Relaxed surfaces of NaIrSe2 (P-3m1)

Miller indices refer to the conventional cell with roughly a = 3.8 Å, c = 6.5 Å. A slab's termination, or an adsorbate's site, needn't be the most stable one. Unless it was free, the lattice is the bulk crystal's, which may come from another functional.

A (0001) slab (4 Ir, 4 Na and 8 Se atoms), relaxed in r2SCAN+rVV10:
16
Lattice="3.8021 0 0 0 6.5854 0 0 0 27.7351" pbc="T T F"
Na 0 6.578 7.683
Se 0 2.212 9.386
Se 1.901 5.479 9.419
Ir 1.901 3.282 10.623
Ir 0 0.017 10.654
Se 1.901 1.114 11.866
Se 0 4.377 11.876
Na 1.901 3.301 13.869
Na 0 6.577 13.867
Se 0 2.178 15.869
Se 1.901 5.501 15.859
Ir 0 0.011 17.112
Ir 1.901 3.276 17.081
Se 1.901 1.08 18.349
Se 0 4.399 18.316
Na 1.901 3.3 20.052

A (0001) slab (2 Ir, 2 Na and 4 Se atoms), relaxed in r2SCAN+rVV10 with the first 3 atoms held:
8
Lattice="3.8021 0 0 -1.901 3.2927 0 0 0 25.7386" pbc="T T F"
Na 0 0 11.871
Se 0 2.195 13.868
Ir 0 0 15.1
Se 0 2.195 7.483
Ir 0 0 8.673
Se 1.901 1.098 9.949
Se 1.901 1.098 16.339
Na 0 0 18.284

A (10-12) slab (7 Ir, 7 Na and 14 Se atoms), relaxed in r2SCAN+rVV10:
28
Lattice="3.8021 0 0 0 9.2232 0 0 0 28.875" pbc="T T F"
Se 1.901 0.662 7.41
Se 1.901 3.913 7.625
Na 1.901 6.888 7.553
Ir 0 2.292 7.656
Se 0 7.522 9.719
Na 0 4.544 9.78
Se 0 1.552 9.93
Ir 1.901 9.186 9.859
Se 1.901 5.136 12.017
Na 1.901 2.195 12.139
Ir 0 6.782 12.133
Se 1.901 8.429 12.273
Se 0 2.787 14.329
Ir 1.901 4.431 14.437
Na 0 9.042 14.437
Se 0 6.075 14.546
Se 1.901 0.433 16.602
Ir 0 2.08 16.742
Na 1.901 6.667 16.736
Se 1.901 3.726 16.858
Se 0 7.31 18.945
Ir 1.901 8.899 19.016
Na 0 4.318 19.095
Se 0 1.339 19.156
Se 1.901 4.949 21.25
Ir 0 6.57 21.219
Na 1.901 1.973 21.322
Se 1.901 8.199 21.465

A (10-13) slab (14 Ir, 14 Na and 28 Se atoms), relaxed in r2SCAN+rVV10:
56
Lattice="7.6041 0 0 1.901 11.8015 0 0 0 27.4318" pbc="T T F"
Na 7.604 0.364 7.448
Se 3.802 3.013 7.898
Se 7.605 3.064 7.899
Ir 1.912 4.562 8.48
Ir 5.692 4.562 8.478
Se 3.803 6.149 8.765
Se 7.604 6.175 8.754
Na 3.828 8.965 9.316
Na 7.578 8.975 9.312
Se 1.905 0.16 9.652
Se 5.7 0.161 9.652
Ir 3.802 1.785 10.113
Ir 7.604 1.791 10.133
Se 1.911 3.325 10.525
Se 5.693 3.325 10.524
Na 1.894 6.292 10.996
Na 5.71 6.287 11
Se 1.901 9.228 11.484
Se 5.703 9.229 11.491
Ir 3.799 10.813 11.909
Ir 7.607 10.813 11.908
Se 3.802 0.598 12.353
Se 7.604 0.597 12.353
Na 3.805 3.544 12.817
Na 7.601 3.549 12.817
Se 3.801 6.459 13.288
Se 7.605 6.46 13.289
Ir 1.901 8.056 13.716
Ir 5.703 8.056 13.716
Se 3.801 9.653 14.143
Se 7.605 9.653 14.144
Na 1.904 0.762 14.615
Na 5.7 0.767 14.615
Se 1.901 3.713 15.079
Se 5.703 3.713 15.078
Ir 3.799 5.299 15.523
Ir 7.607 5.299 15.523
Se 1.901 6.884 15.948
Se 5.703 6.884 15.941
Na 1.908 9.821 16.435
Na 5.696 9.825 16.432
Se 3.812 0.986 16.908
Se 7.594 0.986 16.906
Ir 1.901 2.52 17.299
Ir 5.703 2.526 17.319
Se 3.806 4.15 17.78
Se 7.6 4.151 17.78
Na 3.828 7.138 18.119
Na 7.579 7.147 18.116
Se 3.802 9.937 18.678
Se 7.604 9.963 18.667
Ir 1.89 11.55 18.952
Ir 5.714 11.55 18.954
Se 1.9 1.246 19.533
Se 5.704 1.298 19.534
Na 1.901 3.947 19.984

A (10-11) slab (10 Ir, 10 Na and 20 Se atoms), relaxed in r2SCAN+rVV10:
40
Lattice="7.4937 0 0 -1.929 7.3554 0 0 0 29.4868" pbc="T T F"
Na 5.539 7.347 7.596
Se 3.828 2.968 8.444
Se 2.875 6.655 8.451
Ir 2.862 0.766 8.985
Ir 1.908 4.422 8.988
Se 0.821 2.198 9.281
Se -0.152 5.842 9.273
Na 5.61 1.524 10.24
Na 4.672 5.104 10.232
Se 2.855 0.747 11.386
Se 1.901 4.431 11.389
Ir 0.891 2.198 11.823
Ir -0.075 5.878 11.821
Se 6.336 3.627 12.232
Se 5.369 7.305 12.221
Na 2.702 6.604 13.244
Na 3.662 2.926 13.25
Se 0.956 2.216 14.348
Se -0.008 5.894 14.346
Ir 6.419 3.649 14.747
Ir 5.453 7.326 14.74
Se 5.351 1.404 15.138
Se 4.386 5.081 15.14
Na 2.645 0.693 16.236
Na 1.676 4.37 16.242
Se 6.503 3.67 17.266
Se 5.536 7.348 17.255
Ir 5.416 1.421 17.663
Ir 4.453 5.097 17.666
Se 3.452 2.873 18.101
Se 2.477 6.543 18.098
Na 0.697 2.096 19.247
Na -0.294 5.871 19.255
Se 5.486 1.421 20.206
Se 4.53 5.132 20.214
Ir 3.445 2.853 20.501
Ir 2.47 6.552 20.498
Se 2.479 0.651 21.042
Se 1.502 4.32 21.036
Na 6.333 3.628 21.891
